Relaxed structures from a DFT study of these cases:
- the reaction Mg* + PMe3(g) → Mg(PMe3)* at a top Mg atom (originally bonded to 5 F) on MgF2(110)
- the reaction Mg(PMe3)* + 2 F* → Mg vacancy + MgF2(PMe3)(g) at a top Mg atom (originally bonded to 5 F) on MgF2(110)
- the reaction Mg* + 2 F* → Mg vacancy + MgF2(g) at a top Mg atom (originally bonded to 5 F) on MgF2(110)
- the reaction Mg* + 2 F* + PMe3(g) → Mg vacancy + MgF2(PMe3)(g) at a top Mg atom (originally bonded to 5 F) on MgF2(110)
- the vacancy left by removing a top Mg atom (originally bonded to 5 F) and 2 F on MgF2(110)
- the etch reaction MgF2(s) + PMe3(g) → MgF2(PMe3)(g) of bulk MgF2 (P42/mnm)
- a top Mg atom (originally bonded to 5 F) carrying 1 PMe3 on MgF2(110)

They can include metastable forms and reference structures, such as a clean host or a free molecule. Learned potentials proposed many of the starting structures, and made any amorphous part.

A slab (C3F96H9Mg48P), relaxed in r2SCAN+rVV10 with the first 40 atoms held:
157
Lattice="13.0206 0 0 6.5103 12.1487 0 0 0 30" pbc="T T F"
F 0.002 -0.001 6
F 6.512 -0.001 6
F 6.512 3.036 6
F 13.023 3.036 6
F 6.512 6.074 6
F 13.022 6.073 6
F 6.512 9.111 6
F 13.022 9.111 6
Mg 6.51 1.518 7.135
Mg 13.02 1.518 7.135
Mg 6.51 4.555 7.135
Mg 13.02 4.555 7.135
Mg 6.51 7.592 7.135
Mg 13.02 7.592 7.135
Mg 6.51 10.629 7.135
Mg 13.02 10.629 7.135
F 2.028 1.517 7.167
F 4.482 1.518 7.162
F 8.538 1.517 7.167
F 10.992 1.518 7.162
F 4.481 4.555 7.162
F 8.538 4.554 7.167
F 10.992 4.554 7.162
F 15.048 4.555 7.167
F 4.481 7.592 7.163
F 8.538 7.591 7.167
F 10.992 7.591 7.162
F 15.048 7.592 7.167
F 8.538 10.629 7.167
F 10.992 10.629 7.162
F 15.048 10.629 7.167
F 17.503 10.629 7.162
Mg 3.255 -0.001 7.346
Mg 9.765 -0.001 7.346
Mg 3.255 3.036 7.346
Mg 9.765 3.036 7.346
Mg 3.255 6.074 7.346
Mg 9.765 6.073 7.346
Mg 9.765 9.11 7.346
Mg 16.275 9.111 7.346
F 6.508 -0.001 8.548
F 13.018 -0.001 8.548
F 6.508 3.036 8.549
F 13.019 3.036 8.549
F 6.508 6.074 8.55
F 13.018 6.074 8.55
F 6.509 9.11 8.55
F 13.018 9.11 8.55
F 3.257 0.016 9.262
F 3.257 3.033 9.275
F 9.767 3.037 9.257
F 3.257 6.061 9.26
F 9.767 6.075 9.257
F 9.767 9.109 9.255
F 16.277 9.111 9.256
F 16.277 12.147 9.257
F 7.812 1.516 10.525
Mg 9.766 1.517 10.527
F 11.72 1.516 10.527
Mg 6.511 3.038 10.526
Mg 13.021 3.038 10.526
F 5.216 4.557 10.544
F 7.812 4.559 10.524
Mg 9.766 4.556 10.528
F 11.72 4.559 10.527
F 14.315 4.557 10.542
Mg 6.51 6.075 10.531
Mg 13.021 6.075 10.531
F 5.213 7.595 10.533
F 7.81 7.594 10.531
Mg 9.766 7.592 10.529
F 11.721 7.594 10.534
F 14.318 7.595 10.531
Mg 16.276 7.591 10.519
Mg 6.51 9.11 10.534
Mg 13.021 9.11 10.534
F 7.806 10.626 10.529
Mg 9.766 10.631 10.517
F 11.725 10.626 10.532
F 14.322 10.626 10.525
Mg 16.276 10.628 10.527
F 18.23 10.626 10.528
Mg 6.51 12.145 10.526
Mg 13.022 12.145 10.527
F 1.294 1.517 10.55
Mg 3.255 1.532 10.585
F 5.217 1.517 10.553
Mg 3.255 4.543 10.568
F 9.765 3.035 11.804
F 9.765 6.073 11.807
F 16.275 6.097 11.795
F 9.765 9.109 11.8
F 16.275 9.113 11.806
F 9.765 12.115 11.798
F 16.275 12.146 11.805
F 3.255 3.051 11.868
F 6.557 3.045 12.504
F 12.977 3.045 12.504
F 6.533 6.088 12.518
F 13.002 6.088 12.518
F 6.509 9.111 12.524
F 13.025 9.111 12.524
F 13.064 12.127 12.511
F 19.491 12.127 12.511
Mg 3.255 0 13.709
Mg 9.766 3.036 13.711
Mg 3.256 6.077 13.698
Mg 9.766 6.074 13.716
Mg 9.766 9.111 13.708
Mg 16.276 9.112 13.715
Mg 16.276 12.146 13.712
F 1.998 1.483 13.778
F 4.514 1.482 13.777
Mg 6.509 1.513 13.879
F 8.54 1.514 13.911
F 10.992 1.513 13.909
Mg 13.023 1.513 13.878
Mg 3.257 3.039 13.875
F 4.504 4.598 13.856
Mg 6.507 4.56 13.91
F 8.541 4.554 13.913
F 10.992 4.554 13.911
Mg 13.026 4.56 13.91
F 15.029 4.597 13.86
F 4.485 7.599 13.91
Mg 6.512 7.592 13.938
F 8.54 7.593 13.912
F 10.992 7.593 13.91
Mg 13.021 7.592 13.938
F 15.048 7.599 13.913
Mg 6.514 10.63 13.934
F 8.537 10.622 13.905
F 10.995 10.622 13.905
Mg 13.018 10.63 13.934
F 15.049 10.632 13.925
F 17.504 10.632 13.922
F 6.505 3.024 15.043
F 13.025 3.023 15.044
F 0.036 0.017 15.068
F 6.474 0.017 15.069
F 6.519 6.067 15.077
F 13.012 6.067 15.077
F 6.511 9.114 15.08
F 13.019 9.114 15.08
H 4.141 0.332 16.189
H 2.321 0.352 16.186
P 3.258 2.575 16.506
C 3.235 0.744 16.649
H 5.598 2.622 17.086
H 13.94 2.704 17.076
C 4.692 3.025 17.535
C 1.838 3.065 17.536
H 4.795 4.111 17.56
H 14.799 4.153 17.579
H 3.23 0.425 17.694
H 1.942 2.669 18.548
H 4.568 2.65 18.553

A molecule (C3F2H9MgP), relaxed in r2SCAN+rVV10:
16
C3F2H9MgP
Mg -2.188 1.194 -1.007
F -2.071 2.177 0.476
F -3.032 0.835 -2.515
P -0.083 -0.067 -0.196
C 1.183 1.197 0.153
C -0.454 -0.712 1.467
C 0.853 -1.416 -0.986
H 2.003 0.781 0.741
H 0.706 2.008 0.704
H 1.581 1.597 -0.78
H 0.457 -1.025 1.981
H -1.133 -1.563 1.397
H -0.944 0.078 2.036
H 0.201 -2.276 -1.14
H 1.216 -1.09 -1.961
H 1.703 -1.717 -0.371
